Relaxed structures from a DFT study of these cases:
- bis(ethylcyclopentadienyl)ruthenium adsorbed on a full inhibitor layer of bis(dimethylamino)dimethylsilane (bound by SiMe2(NMe2)2 → SiC6H17N2* + ½ H2; 1.9 per nm²) on bare Ru(0001)
- the reaction Ru(EtCp)2 → C14H17Ru* + H* (by C-H scission; Ru(EtCp)2 = bis(ethylcyclopentadienyl)ruthenium) at a full inhibitor layer of bis(dimethylamino)dimethylsilane (bound by SiMe2(NMe2)2 → SiC6H17N2* + ½ H2; 1.9 per nm²) on bare Ru(0001)
- the reaction [C6H17N2Si]* + Ru(EtCp)2 → EtCp* + [C6H17N2Si]Ru(EtCp)* (Ru(EtCp)2 = bis(ethylcyclopentadienyl)ruthenium) at a full inhibitor layer of bis(dimethylamino)dimethylsilane (bound by SiMe2(NMe2)2 → SiC6H17N2* + ½ H2; 1.9 per nm²) on bare Ru(0001)
- bis(ethylcyclopentadienyl)ruthenium adsorbed on a full inhibitor layer of bis(dimethylamino)dimethylsilane (bound by SiMe2(NMe2)2 → SiC6H17N2* + ½ H2; 1.9 per nm²), less one molecule per cell, on bare Ru(0001)
- the reaction Ru(EtCp)2 → C14H17Ru* + H* (by C-H scission; Ru(EtCp)2 = bis(ethylcyclopentadienyl)ruthenium) at a full inhibitor layer of bis(dimethylamino)dimethylsilane (bound by SiMe2(NMe2)2 → SiC6H17N2* + ½ H2; 1.9 per nm²), less one molecule per cell, on bare Ru(0001)

They can include metastable forms and reference structures, such as a clean host or a free molecule. Learned potentials proposed many of the starting structures, and made any amorphous part.

A slab (C32H69N6Ru101Si3), relaxed in r2SCAN+rVV10 with the first 50 atoms held:
211
Lattice="13.485 0 0 -6.7425 11.6784 0 0 0 30" pbc="T T F"
Ru 0 1.557 6
Ru 2.697 1.557 6
Ru 5.394 1.557 6
Ru 8.091 1.557 6
Ru 10.788 1.557 6
Ru -1.349 3.893 6
Ru 1.348 3.893 6
Ru 4.045 3.893 6
Ru 6.742 3.893 6
Ru 9.439 3.893 6
Ru -2.697 6.229 6
Ru 0 6.229 6
Ru 2.697 6.229 6
Ru 5.394 6.229 6
Ru 8.091 6.229 6
Ru -4.046 8.564 6
Ru -1.349 8.564 6
Ru 1.348 8.564 6
Ru 4.045 8.564 6
Ru 6.742 8.564 6
Ru -5.394 10.9 6
Ru -2.697 10.9 6
Ru 0 10.9 6
Ru 2.697 10.9 6
Ru 5.394 10.9 6
Ru 1.348 0.779 8.126
Ru 4.045 0.779 8.126
Ru 6.742 0.779 8.126
Ru 9.439 0.779 8.126
Ru 12.136 0.779 8.126
Ru 0 3.114 8.126
Ru 2.697 3.114 8.126
Ru 5.394 3.114 8.126
Ru 8.091 3.114 8.126
Ru 10.788 3.114 8.126
Ru -1.349 5.45 8.126
Ru 1.348 5.45 8.126
Ru 4.045 5.45 8.126
Ru 6.742 5.45 8.126
Ru 9.439 5.45 8.126
Ru -2.697 7.786 8.126
Ru 0 7.786 8.126
Ru 2.697 7.786 8.126
Ru 5.394 7.786 8.126
Ru 8.091 7.786 8.126
Ru -4.046 10.121 8.126
Ru -1.349 10.121 8.126
Ru 1.348 10.121 8.126
Ru 4.045 10.121 8.126
Ru 6.742 10.121 8.126
Ru 2.693 1.558 10.244
Ru 8.089 1.555 10.237
Ru 9.448 3.893 10.248
Ru -0.004 6.225 10.236
Ru 5.402 6.218 10.242
Ru -1.345 8.554 10.237
Ru 4.039 8.57 10.25
Ru 6.748 8.568 10.235
Ru -5.396 10.903 10.238
Ru 0.003 10.909 10.24
Ru 2.703 10.902 10.24
Ru -0.011 1.563 10.274
Ru 5.394 1.558 10.253
Ru 10.799 1.566 10.251
Ru -1.345 3.884 10.258
Ru 1.345 3.893 10.252
Ru 4.061 3.896 10.251
Ru 6.733 3.906 10.27
Ru -2.692 6.23 10.26
Ru 2.695 6.228 10.253
Ru 8.086 6.228 10.268
Ru -4.045 8.581 10.251
Ru 1.346 8.552 10.25
Ru -2.715 10.898 10.267
Ru 5.393 10.907 10.252
Ru 1.363 0.8 12.301
Ru 4.037 0.79 12.284
Ru 6.758 0.775 12.265
Ru 9.406 0.777 12.269
Ru 2.703 3.086 12.265
Ru 8.102 3.116 12.264
Ru 10.753 3.159 12.342
Ru 4.009 5.438 12.318
Ru -1.349 5.499 12.286
Ru 1.332 5.491 12.273
Ru 9.445 5.475 12.29
Ru -2.718 7.756 12.293
Ru 2.713 7.784 12.287
Ru 5.383 7.814 12.28
Ru 8.128 7.81 12.277
Ru -1.328 10.125 12.287
Ru 1.356 10.114 12.309
Ru 4.058 10.092 12.269
Ru 6.706 10.093 12.3
Ru 12.098 0.759 12.386
Ru 0.032 3.112 12.393
Ru 5.406 3.071 12.375
Ru 6.748 5.489 12.379
Ru 0.011 7.825 12.383
Ru -3.996 10.109 12.483
H -5.465 10.92 13.287
C 0.08 9.2 14.052
H -0.776 9.946 14.193
H 1.01 9.876 14.194
C 3.663 5.171 14.423
H 5.083 7.313 14.391
H 9.645 0.874 14.485
H 7.701 3.192 14.508
C 10.541 3.399 14.472
H 2.961 4.344 14.579
H 6.784 7.874 14.556
C -3.615 10.175 14.625
N 11.776 0.708 14.675
H 7.125 1.531 14.69
N 5.613 2.99 14.651
N -0.005 3.113 14.7
N 6.552 5.78 14.669
H 3.537 10.895 14.661
H 1.4 1.523 14.771
H 10.601 4.445 14.796
H -0.826 5.071 14.771
H 4.918 1.017 14.856
H 9.598 3.005 14.86
H 0.933 5.014 14.855
H 3.193 6.05 14.872
H 8.583 6.287 14.873
C 6.047 7.15 14.909
H -2.586 9.914 14.887
H -3.742 11.227 14.912
C 10.405 0.253 14.991
H 3.659 2.242 14.968
C 6.965 2.562 15.021
H 2.793 8.717 14.984
H 5.736 10.44 15.017
H -1.949 7.146 15.074
H 7.907 9.4 15.072
H 0.226 0 15.227
Si 11.898 2.427 15.183
C 0.018 4.512 15.181
Si 5.238 4.667 15.169
C 4.681 2.012 15.251
C 1.127 2.415 15.341
H 1.984 3.083 15.346
H -4.279 8.261 15.326
C 7.828 5.704 15.415
C 5.922 11.451 15.398
H 8.194 4.688 15.508
C -4.559 9.31 15.458
H 0.234 11.363 15.523
Si 0.009 8.447 15.775
H 5.88 7.339 15.981
C -1.502 7.39 16.047
C 2.69 8.326 16.005
H 10.207 0.298 16.072
H 7.138 2.62 16.108
N 1.464 7.555 16.147
H 3.557 7.685 16.191
H 4.774 1.986 16.346
H -0.019 4.547 16.277
H 0.913 2.147 16.383
H 7.707 6.135 16.413
H 5.712 11.475 16.475
H -1.304 6.448 16.559
H -2.243 7.937 16.635
C 0.265 11.166 16.594
H 2.752 9.17 16.715
C -4.594 9.696 16.913
N -0.123 9.807 16.873
H 1.283 11.404 16.953
H 6.323 0.196 17.085
C 11.83 2.43 17.072
C 5.246 4.665 17.055
H 2.256 5.886 17.154
C 1.539 6.702 17.321
H 10.869 2.018 17.394
H -1.629 3.458 17.443
H 4.385 4.111 17.438
H 5.152 5.688 17.433
H 9.807 5.945 17.419
H 6.72 9.508 17.417
H -2.474 10.224 17.361
H 6.146 4.231 17.498
H 0.571 6.253 17.546
H -0.873 1.869 17.587
C 7.715 9.797 17.726
C -3.5 10.175 17.7
H 1.866 7.25 18.219
C -0.085 9.522 18.293
C 9.584 6.356 18.393
H -0.422 8.503 18.49
H 7.365 6.103 18.577
H 0.927 9.635 18.716
Ru -4.39 8.458 18.751
H -0.751 10.196 18.85
C 8.296 6.442 19.005
C -5.411 10.352 18.994
C -3.999 10.582 18.977
H -1.887 6.991 19.135
C -2.95 6.915 19.3
H -6.08 10.562 19.816
H -3.414 10.993 19.787
H 5.985 8.306 19.96
H 5.647 6.584 20.145
C 8.438 7.056 20.291
C -3.655 7.345 20.466
C 5.972 7.481 20.676
C 7.352 7.289 21.294
H -3.218 7.816 21.335
H 5.227 7.697 21.443
H 7.615 8.162 21.899
H 7.322 6.438 21.986

A slab (C18H51N6Ru100Si3), relaxed in r2SCAN+rVV10 with the first 50 atoms held:
178
Lattice="13.485 0 0 -6.7425 11.6784 0 0 0 25" pbc="T T F"
Ru 0 1.557 6
Ru 2.697 1.557 6
Ru 5.394 1.557 6
Ru 8.091 1.557 6
Ru 10.788 1.557 6
Ru -1.349 3.893 6
Ru 1.348 3.893 6
Ru 4.045 3.893 6
Ru 6.742 3.893 6
Ru 9.439 3.893 6
Ru -2.697 6.229 6
Ru 0 6.229 6
Ru 2.697 6.229 6
Ru 5.394 6.229 6
Ru 8.091 6.229 6
Ru -4.046 8.564 6
Ru -1.349 8.564 6
Ru 1.348 8.564 6
Ru 4.045 8.564 6
Ru 6.742 8.564 6
Ru -5.394 10.9 6
Ru -2.697 10.9 6
Ru 0 10.9 6
Ru 2.697 10.9 6
Ru 5.394 10.9 6
Ru 1.348 0.779 8.126
Ru 4.045 0.779 8.126
Ru 6.742 0.779 8.126
Ru 9.439 0.779 8.126
Ru 12.136 0.779 8.126
Ru 0 3.114 8.126
Ru 2.697 3.114 8.126
Ru 5.394 3.114 8.126
Ru 8.091 3.114 8.126
Ru 10.788 3.114 8.126
Ru -1.349 5.45 8.126
Ru 1.348 5.45 8.126
Ru 4.045 5.45 8.126
Ru 6.742 5.45 8.126
Ru 9.439 5.45 8.126
Ru -2.697 7.786 8.126
Ru 0 7.786 8.126
Ru 2.697 7.786 8.126
Ru 5.394 7.786 8.126
Ru 8.091 7.786 8.126
Ru -4.046 10.121 8.126
Ru -1.349 10.121 8.126
Ru 1.348 10.121 8.126
Ru 4.045 10.121 8.126
Ru 6.742 10.121 8.126
Ru 5.394 1.558 10.245
Ru 8.089 1.555 10.236
Ru 9.448 3.893 10.249
Ru -0.004 6.229 10.236
Ru 5.404 6.223 10.246
Ru -1.346 8.558 10.242
Ru 6.746 8.568 10.246
Ru -5.396 10.902 10.247
Ru -2.706 10.909 10.249
Ru -0.002 10.909 10.237
Ru 2.702 10.903 10.245
Ru -0.01 1.561 10.272
Ru 2.692 1.563 10.256
Ru 10.801 1.564 10.255
Ru -1.342 3.883 10.261
Ru 1.345 3.89 10.259
Ru 4.06 3.892 10.257
Ru 6.731 3.907 10.273
Ru -2.691 6.228 10.258
Ru 2.696 6.227 10.254
Ru 8.086 6.228 10.259
Ru -4.043 8.569 10.251
Ru 1.342 8.554 10.255
Ru 4.04 8.571 10.255
Ru 5.394 10.904 10.251
Ru 1.38 0.757 12.288
Ru 4.018 0.767 12.29
Ru 6.762 0.78 12.269
Ru 9.403 0.775 12.266
Ru 2.698 3.092 12.276
Ru 8.105 3.114 12.265
Ru 4.016 5.445 12.322
Ru -1.354 5.489 12.288
Ru 1.331 5.494 12.275
Ru 9.447 5.475 12.287
Ru -2.729 7.767 12.301
Ru 2.708 7.784 12.294
Ru 5.374 7.821 12.281
Ru 8.136 7.823 12.285
Ru -4.065 10.132 12.305
Ru -1.351 10.127 12.305
Ru 1.349 10.12 12.316
Ru 4.038 10.093 12.279
Ru 6.76 10.101 12.289
Ru 12.122 0.735 12.384
Ru 0.03 3.117 12.404
Ru 5.408 3.069 12.379
Ru 10.752 3.135 12.352
Ru 6.759 5.493 12.388
Ru -0.007 7.835 12.383
C -0.056 9.267 14.02
H -0.917 10.053 14.139
H 0.876 9.917 14.215
C 3.728 5.255 14.436
H 7.706 3.036 14.528
C 10.519 3.178 14.491
H 5.238 7.401 14.48
H 2.956 4.506 14.639
H 9.839 0.513 14.7
N 11.977 0.588 14.659
N 5.604 2.986 14.654
N -0.027 3.157 14.729
H -1.019 5.033 14.719
N 6.628 5.779 14.683
H 6.957 7.866 14.678
H 3.91 10.618 14.697
H 7.014 1.429 14.778
H 9.609 2.678 14.835
H 0.542 0.055 14.899
H 4.796 1.054 14.878
H 1.528 1.72 14.868
H 10.482 4.205 14.87
H 0.738 5.135 14.86
H 3.363 6.188 14.867
H -1.972 6.869 14.91
H 6.153 10.391 14.859
H 3.609 2.353 14.956
H 8.627 6.351 14.987
C 6.184 7.159 14.995
H 2.47 8.467 14.974
C 6.922 2.486 15.056
C 3.962 11.644 15.091
Si 11.949 2.308 15.187
C -0.142 4.565 15.173
H 8.339 4.634 15.241
Si 5.288 4.682 15.167
C 6.3 11.414 15.23
C 4.612 2.068 15.255
C 1.154 2.589 15.409
H 1.939 3.341 15.424
C 7.917 5.62 15.391
H -2.807 8.215 15.655
Si -0.386 8.552 15.727
C -1.95 7.543 15.771
C 2.318 8.22 16.033
H 0.93 11.037 16.044
H 7.088 2.582 16.141
H 6.016 7.293 16.075
N 1.005 7.635 16.248
H 3.898 11.595 16.188
H -0.221 4.639 16.267
H 3.096 7.503 16.321
H 6.253 11.399 16.328
H 4.693 2.056 16.351
H 0.939 2.323 16.452
H 7.795 5.802 16.468
H 2.492 9.131 16.632
H -2.092 6.955 16.682
N -0.68 9.907 16.787
C 0.287 10.973 16.926
H 6.524 0.264 17.034
C 11.879 2.263 17.077
C 5.271 4.664 17.054
H 10.876 1.951 17.381
H 4.372 4.154 17.407
H 5.224 5.684 17.445
H -1.458 3.265 17.487
H 6.134 4.177 17.517
H -0.894 1.598 17.568
C 0.915 7.066 17.583
H 1.64 6.25 17.694
H -0.08 6.655 17.765
H -2.33 9.08 17.788
H 0.935 10.847 17.81
C -1.607 9.887 17.897
H -2.166 10.833 17.952
H 1.123 7.804 18.376
H -1.096 9.756 18.864

A slab (C26H52N4Ru101Si2), relaxed in r2SCAN+rVV10 with the first 50 atoms held:
185
Lattice="13.485 0 0 -6.7425 11.6784 0 0 0 27.5" pbc="T T F"
Ru 0 1.557 6
Ru 2.697 1.557 6
Ru 5.394 1.557 6
Ru 8.091 1.557 6
Ru 10.788 1.557 6
Ru -1.349 3.893 6
Ru 1.348 3.893 6
Ru 4.045 3.893 6
Ru 6.742 3.893 6
Ru 9.439 3.893 6
Ru -2.697 6.229 6
Ru 0 6.229 6
Ru 2.697 6.229 6
Ru 5.394 6.229 6
Ru 8.091 6.229 6
Ru -4.046 8.564 6
Ru -1.349 8.564 6
Ru 1.348 8.564 6
Ru 4.045 8.564 6
Ru 6.742 8.564 6
Ru -5.394 10.9 6
Ru -2.697 10.9 6
Ru 0 10.9 6
Ru 2.697 10.9 6
Ru 5.394 10.9 6
Ru 1.348 0.779 8.126
Ru 4.045 0.779 8.126
Ru 6.742 0.779 8.126
Ru 9.439 0.779 8.126
Ru 12.136 0.779 8.126
Ru 0 3.114 8.126
Ru 2.697 3.114 8.126
Ru 5.394 3.114 8.126
Ru 8.091 3.114 8.126
Ru 10.788 3.114 8.126
Ru -1.349 5.45 8.126
Ru 1.348 5.45 8.126
Ru 4.045 5.45 8.126
Ru 6.742 5.45 8.126
Ru 9.439 5.45 8.126
Ru -2.697 7.786 8.126
Ru 0 7.786 8.126
Ru 2.697 7.786 8.126
Ru 5.394 7.786 8.126
Ru 8.091 7.786 8.126
Ru -4.046 10.121 8.126
Ru -1.349 10.121 8.126
Ru 1.348 10.121 8.126
Ru 4.045 10.121 8.126
Ru 6.742 10.121 8.126
Ru 2.692 1.556 10.239
Ru 5.396 1.561 10.247
Ru 8.089 1.558 10.236
Ru 1.345 3.884 10.244
Ru -0.009 6.217 10.23
Ru 2.705 6.221 10.241
Ru 5.399 6.219 10.247
Ru 1.348 8.563 10.231
Ru 4.043 8.568 10.248
Ru -5.396 10.904 10.247
Ru 5.39 10.899 10.242
Ru -0.01 1.555 10.266
Ru 10.799 1.559 10.252
Ru -1.349 3.878 10.26
Ru 4.056 3.89 10.259
Ru 6.731 3.905 10.272
Ru 9.447 3.9 10.266
Ru -2.695 6.25 10.28
Ru 8.096 6.232 10.253
Ru -4.031 8.556 10.258
Ru -1.354 8.567 10.261
Ru 6.756 8.566 10.251
Ru -2.689 10.89 10.258
Ru -0.013 10.897 10.26
Ru 2.697 10.903 10.251
Ru 6.747 0.745 12.283
Ru 1.388 0.761 12.276
Ru 4.04 0.757 12.288
Ru 9.395 0.768 12.264
Ru 2.693 3.084 12.268
Ru 8.099 3.13 12.273
Ru -1.348 5.454 12.29
Ru 1.339 5.474 12.258
Ru 3.997 5.453 12.335
Ru 9.437 5.467 12.291
Ru 0.066 7.737 12.282
Ru 2.681 7.798 12.271
Ru 5.397 7.819 12.279
Ru 8.12 7.819 12.279
Ru 1.339 10.121 12.311
Ru 4.032 10.079 12.273
Ru 6.757 10.107 12.28
Ru -4.079 10.154 12.308
Ru 12.118 0.719 12.375
Ru 0.013 3.102 12.37
Ru 5.391 3.096 12.368
Ru 10.747 3.117 12.352
Ru 6.758 5.507 12.386
Ru -1.339 10.2 12.367
Ru -2.65 7.808 12.585
H -3.652 7.787 14.123
H 7.683 3.247 14.449
H 5.221 7.52 14.371
C 10.485 3.072 14.496
C 3.707 5.426 14.476
Ru -0.828 8.545 14.454
N 11.957 0.526 14.644
N -0.052 3.097 14.641
N 5.593 3.101 14.632
H -1.014 4.98 14.592
H 9.82 0.435 14.669
H 7.076 1.6 14.681
N 6.575 5.867 14.663
H 2.045 7.68 14.673
H 6.949 7.944 14.659
H 1.62 10.347 14.658
H 3.91 10.546 14.673
H 4.656 1.217 14.785
H 1.445 1.609 14.838
H 9.595 2.513 14.801
H 2.852 4.828 14.796
H 0.732 5.047 14.786
H 6.154 10.336 14.822
H -4.513 10.374 14.769
H 0.513 0.021 14.94
H 1.984 3.267 14.936
H 10.371 4.078 14.906
H 3.537 6.424 14.892
C 6.141 7.257 14.93
C 6.94 2.642 14.987
H 8.534 6.484 15.017
C -2.837 7.933 14.982
C -0.166 4.496 15.082
C 3.946 11.575 15.065
Si 11.946 2.24 15.171
C 1.188 2.589 15.235
H 3.62 2.588 15.158
Si 5.252 4.778 15.171
C 1.277 8.201 15.227
C 1.041 9.606 15.203
H -2.877 10.796 15.151
C 6.269 11.352 15.224
C 4.623 2.195 15.278
H 8.303 4.765 15.281
C 7.845 5.739 15.405
H -2.393 5.768 15.409
C -3.767 10.333 15.591
H 6.167 0.193 15.688
C -2.741 6.706 15.796
C -3.468 8.917 15.915
H 5.908 7.41 15.995
H 7.142 2.731 16.065
C 0.365 7.613 16.143
C -0.025 9.894 16.117
H -0.288 4.569 16.172
H 3.874 11.522 16.162
H 4.844 2.072 16.347
H 1.139 2.565 16.333
H 6.182 11.309 16.318
H 0.296 6.572 16.404
H 2.338 0.511 16.515
H 7.703 5.941 16.473
C -0.463 11.238 16.564
C -0.43 8.658 16.68
C -4.253 11.144 16.783
H -1.446 11.161 17.033
H 8.241 0.359 17.053
C 11.989 2.205 17.057
C 5.27 4.729 17.056
C -3.197 6.94 17.054
C -3.658 8.303 17.124
H -5.192 10.756 17.182
H 11.083 1.719 17.427
H 4.371 4.228 17.422
H -1.246 8.535 17.374
C 7.277 0.187 17.541
H -0.642 1.682 17.495
H -1.508 3.22 17.461
H 6.135 4.221 17.49
H 5.251 5.743 17.462
H -3.522 11.114 17.596
H 6.912 1.146 17.916
H -3.217 6.229 17.871
H -4.051 8.778 18.014
H 0.706 11.21 18.397

A slab (C26H52N4Ru101Si2), relaxed in r2SCAN+rVV10 with the first 50 atoms held:
185
Lattice="13.485 0 0 -6.7425 11.6784 0 0 0 27.5" pbc="T T F"
Ru 0 1.557 6
Ru 2.697 1.557 6
Ru 5.394 1.557 6
Ru 8.091 1.557 6
Ru 10.788 1.557 6
Ru -1.349 3.893 6
Ru 1.348 3.893 6
Ru 4.045 3.893 6
Ru 6.742 3.893 6
Ru 9.439 3.893 6
Ru -2.697 6.229 6
Ru 0 6.229 6
Ru 2.697 6.229 6
Ru 5.394 6.229 6
Ru 8.091 6.229 6
Ru -4.046 8.564 6
Ru -1.349 8.564 6
Ru 1.348 8.564 6
Ru 4.045 8.564 6
Ru 6.742 8.564 6
Ru -5.394 10.9 6
Ru -2.697 10.9 6
Ru 0 10.9 6
Ru 2.697 10.9 6
Ru 5.394 10.9 6
Ru 1.348 0.779 8.126
Ru 4.045 0.779 8.126
Ru 6.742 0.779 8.126
Ru 9.439 0.779 8.126
Ru 12.136 0.779 8.126
Ru 0 3.114 8.126
Ru 2.697 3.114 8.126
Ru 5.394 3.114 8.126
Ru 8.091 3.114 8.126
Ru 10.788 3.114 8.126
Ru -1.349 5.45 8.126
Ru 1.348 5.45 8.126
Ru 4.045 5.45 8.126
Ru 6.742 5.45 8.126
Ru 9.439 5.45 8.126
Ru -2.697 7.786 8.126
Ru 0 7.786 8.126
Ru 2.697 7.786 8.126
Ru 5.394 7.786 8.126
Ru 8.091 7.786 8.126
Ru -4.046 10.121 8.126
Ru -1.349 10.121 8.126
Ru 1.348 10.121 8.126
Ru 4.045 10.121 8.126
Ru 6.742 10.121 8.126
Ru 2.691 1.556 10.24
Ru 5.397 1.56 10.245
Ru 8.088 1.558 10.235
Ru 1.345 3.884 10.248
Ru -0.01 6.217 10.232
Ru 2.704 6.222 10.24
Ru 5.4 6.22 10.244
Ru 1.348 8.563 10.23
Ru 4.043 8.568 10.249
Ru -5.397 10.904 10.248
Ru 5.391 10.899 10.242
Ru -0.009 1.556 10.269
Ru 10.799 1.559 10.25
Ru -1.345 3.877 10.262
Ru 4.057 3.891 10.255
Ru 6.733 3.903 10.271
Ru 9.448 3.9 10.264
Ru -2.694 6.25 10.279
Ru 8.095 6.232 10.254
Ru -4.031 8.555 10.257
Ru -1.354 8.567 10.262
Ru 6.756 8.566 10.253
Ru -2.69 10.889 10.259
Ru -0.013 10.898 10.26
Ru 2.697 10.903 10.25
Ru 6.749 0.746 12.282
Ru 1.387 0.762 12.279
Ru 4.039 0.754 12.286
Ru 9.395 0.768 12.262
Ru 2.693 3.082 12.267
Ru 8.102 3.132 12.272
Ru 10.746 3.117 12.345
Ru -1.346 5.453 12.292
Ru 1.338 5.475 12.259
Ru 3.998 5.452 12.325
Ru 9.436 5.466 12.291
Ru 0.063 7.74 12.282
Ru 2.679 7.799 12.27
Ru 5.397 7.818 12.281
Ru 8.118 7.817 12.281
Ru 1.339 10.123 12.309
Ru 4.031 10.08 12.273
Ru 6.757 10.106 12.281
Ru -4.079 10.152 12.309
Ru 12.114 0.72 12.376
Ru 0.02 3.098 12.385
Ru 5.395 3.092 12.362
Ru 6.754 5.502 12.387
Ru -1.337 10.196 12.365
Ru -2.646 7.811 12.593
H -3.662 7.774 14.116
H 5.164 7.48 14.373
C 10.45 3.067 14.476
H 7.652 3.188 14.515
C 3.663 5.368 14.452
Ru -0.829 8.535 14.462
N 11.947 0.525 14.643
N 5.556 3.073 14.62
H -1.031 4.964 14.586
H 9.814 0.405 14.687
H 7.014 1.552 14.706
N -0.072 3.084 14.685
H 2.835 4.703 14.708
N 6.537 5.846 14.664
H 2.08 7.769 14.659
H 6.888 7.927 14.663
H 1.552 10.413 14.682
H 3.922 10.527 14.672
H 4.643 1.181 14.751
H 1.509 1.683 14.823
H 9.564 2.496 14.773
H 0.707 5.034 14.825
H -4.512 10.358 14.765
H 6.183 10.356 14.82
H 0.514 0.066 14.92
H 10.325 4.068 14.895
H 3.419 6.337 14.899
C 6.087 7.231 14.934
H 3.556 2.539 14.982
C 6.883 2.593 15.021
H 8.488 6.481 15.04
C -2.842 7.918 14.977
C -0.198 4.488 15.106
C 3.949 11.553 15.072
C 4.55 2.171 15.211
Si 11.905 2.238 15.17
Si 5.215 4.75 15.16
C 1.291 8.248 15.222
C 1.004 9.644 15.22
H -2.881 10.785 15.164
C 6.281 11.377 15.216
H 1.892 3.317 15.346
H 8.273 4.754 15.269
C 1.122 2.55 15.359
C 7.804 5.721 15.41
H -2.408 5.75 15.394
C -3.773 10.316 15.593
H 6.045 0.173 15.777
C -2.752 6.687 15.786
C -3.471 8.9 15.913
H 5.853 7.382 15.999
H 7.042 2.665 16.106
C 0.403 7.612 16.13
C -0.064 9.879 16.146
H -0.351 4.581 16.191
H 3.89 11.492 16.168
H 4.679 2.079 16.298
H 6.206 11.336 16.311
H 0.925 2.298 16.409
H 0.375 6.566 16.375
H 2.317 0.486 16.52
H 7.656 5.902 16.482
C -0.535 11.2 16.631
C -0.424 8.62 16.687
C -4.275 11.118 16.784
C 5.217 4.704 17.044
C -3.212 6.917 17.044
H 8.162 0.359 17.084
C 11.863 2.206 17.058
C -3.666 8.282 17.119
H -1.498 11.077 17.131
H -5.219 10.724 17.167
H 10.889 1.821 17.375
H 4.318 4.198 17.403
H 5.185 5.72 17.448
H -1.233 8.456 17.383
H -0.857 1.599 17.546
H -1.549 3.219 17.462
H 6.082 4.205 17.489
C 7.214 0.161 17.592
H -3.557 11.084 17.607
H -3.236 6.203 17.858
H 6.836 1.108 17.985
H -4.06 8.754 18.01
H 0.677 11.179 18.437

A slab (C12H34N4Ru100Si2), relaxed in r2SCAN+rVV10 with the first 50 atoms held:
152
Lattice="13.485 0 0 -6.7425 11.6784 0 0 0 25" pbc="T T F"
Ru 0 1.557 6
Ru 2.697 1.557 6
Ru 5.394 1.557 6
Ru 8.091 1.557 6
Ru 10.788 1.557 6
Ru -1.349 3.893 6
Ru 1.348 3.893 6
Ru 4.045 3.893 6
Ru 6.742 3.893 6
Ru 9.439 3.893 6
Ru -2.697 6.229 6
Ru 0 6.229 6
Ru 2.697 6.229 6
Ru 5.394 6.229 6
Ru 8.091 6.229 6
Ru -4.046 8.564 6
Ru -1.349 8.564 6
Ru 1.348 8.564 6
Ru 4.045 8.564 6
Ru 6.742 8.564 6
Ru -5.394 10.9 6
Ru -2.697 10.9 6
Ru 0 10.9 6
Ru 2.697 10.9 6
Ru 5.394 10.9 6
Ru 1.348 0.779 8.126
Ru 4.045 0.779 8.126
Ru 6.742 0.779 8.126
Ru 9.439 0.779 8.126
Ru 12.136 0.779 8.126
Ru 0 3.114 8.126
Ru 2.697 3.114 8.126
Ru 5.394 3.114 8.126
Ru 8.091 3.114 8.126
Ru 10.788 3.114 8.126
Ru -1.349 5.45 8.126
Ru 1.348 5.45 8.126
Ru 4.045 5.45 8.126
Ru 6.742 5.45 8.126
Ru 9.439 5.45 8.126
Ru -2.697 7.786 8.126
Ru 0 7.786 8.126
Ru 2.697 7.786 8.126
Ru 5.394 7.786 8.126
Ru 8.091 7.786 8.126
Ru -4.046 10.121 8.126
Ru -1.349 10.121 8.126
Ru 1.348 10.121 8.126
Ru 4.045 10.121 8.126
Ru 6.742 10.121 8.126
Ru 2.691 1.556 10.249
Ru 8.086 1.556 10.238
Ru -4.043 8.566 10.249
Ru -1.349 8.569 10.24
Ru 1.347 8.564 10.249
Ru 6.747 8.569 10.247
Ru -5.395 10.904 10.241
Ru 2.695 10.898 10.244
Ru 5.393 10.904 10.247
Ru -0.01 1.562 10.273
Ru 5.394 1.56 10.251
Ru 10.801 1.559 10.252
Ru -1.342 3.884 10.256
Ru 1.343 3.887 10.257
Ru 4.056 3.891 10.259
Ru 6.73 3.901 10.275
Ru 9.446 3.892 10.252
Ru -2.697 6.229 10.256
Ru -0.005 6.231 10.254
Ru 2.702 6.224 10.254
Ru 5.399 6.22 10.251
Ru 8.088 6.228 10.258
Ru 4.041 8.567 10.255
Ru -2.694 10.902 10.252
Ru -0.004 10.898 10.251
Ru 6.756 0.735 12.286
Ru 1.388 0.766 12.287
Ru 4.032 0.751 12.294
Ru 9.399 0.756 12.267
Ru 2.685 3.088 12.275
Ru 8.101 3.113 12.27
Ru 10.743 3.116 12.346
Ru -1.363 5.489 12.29
Ru 1.339 5.484 12.278
Ru 4.013 5.46 12.339
Ru 9.449 5.477 12.288
Ru -2.69 7.791 12.303
Ru -0.002 7.79 12.299
Ru 2.662 7.804 12.295
Ru 5.385 7.822 12.277
Ru 8.137 7.823 12.282
Ru -4.049 10.13 12.303
Ru -1.351 10.118 12.303
Ru 1.343 10.119 12.304
Ru 4.025 10.087 12.285
Ru 6.76 10.102 12.282
Ru 12.127 0.733 12.379
Ru 0.016 3.126 12.407
Ru 5.397 3.083 12.379
Ru 6.767 5.489 12.384
C 10.44 3.062 14.478
C 3.802 5.489 14.482
H 5.485 7.521 14.499
N 12.053 0.571 14.643
H 7.622 2.818 14.598
N 5.519 3.028 14.646
H -1.28 5.069 14.624
N -0.138 3.26 14.715
N 6.71 5.763 14.663
H 7.238 7.808 14.69
H 4.094 10.517 14.688
H 0.656 0.179 14.815
H 9.926 0.353 14.763
H 4.488 1.198 14.819
H 6.727 1.316 14.826
H 9.554 2.5 14.787
H 2.914 4.942 14.803
H 0.467 5.283 14.823
H 6.364 10.44 14.815
H 3.464 2.631 14.892
H 10.337 4.074 14.879
H 8.766 6.124 14.919
H 3.664 6.511 14.853
H 1.445 1.894 15.048
C 6.402 7.171 15
C 6.758 2.378 15.098
C -0.386 4.666 15.119
C 4.096 11.535 15.105
C 4.416 2.222 15.21
Si 11.917 2.283 15.18
H 1.851 3.595 15.223
H 8.292 4.448 15.199
Si 5.314 4.747 15.168
C 6.448 11.474 15.179
C 7.99 5.476 15.345
C 1.086 2.849 15.421
H 6.255 7.298 16.083
H 6.889 2.459 16.188
H -0.518 4.755 16.207
H 4.081 11.455 16.201
H 4.467 2.185 16.307
H 6.439 11.457 16.278
H 7.911 5.681 16.421
H 0.933 2.801 16.508
C 11.88 2.222 17.067
C 5.344 4.712 17.053
H 10.917 1.82 17.391
H 4.428 4.25 17.43
H 5.359 5.731 17.446
H -0.824 1.618 17.532
H -1.535 3.229 17.484
H 6.19 4.179 17.492
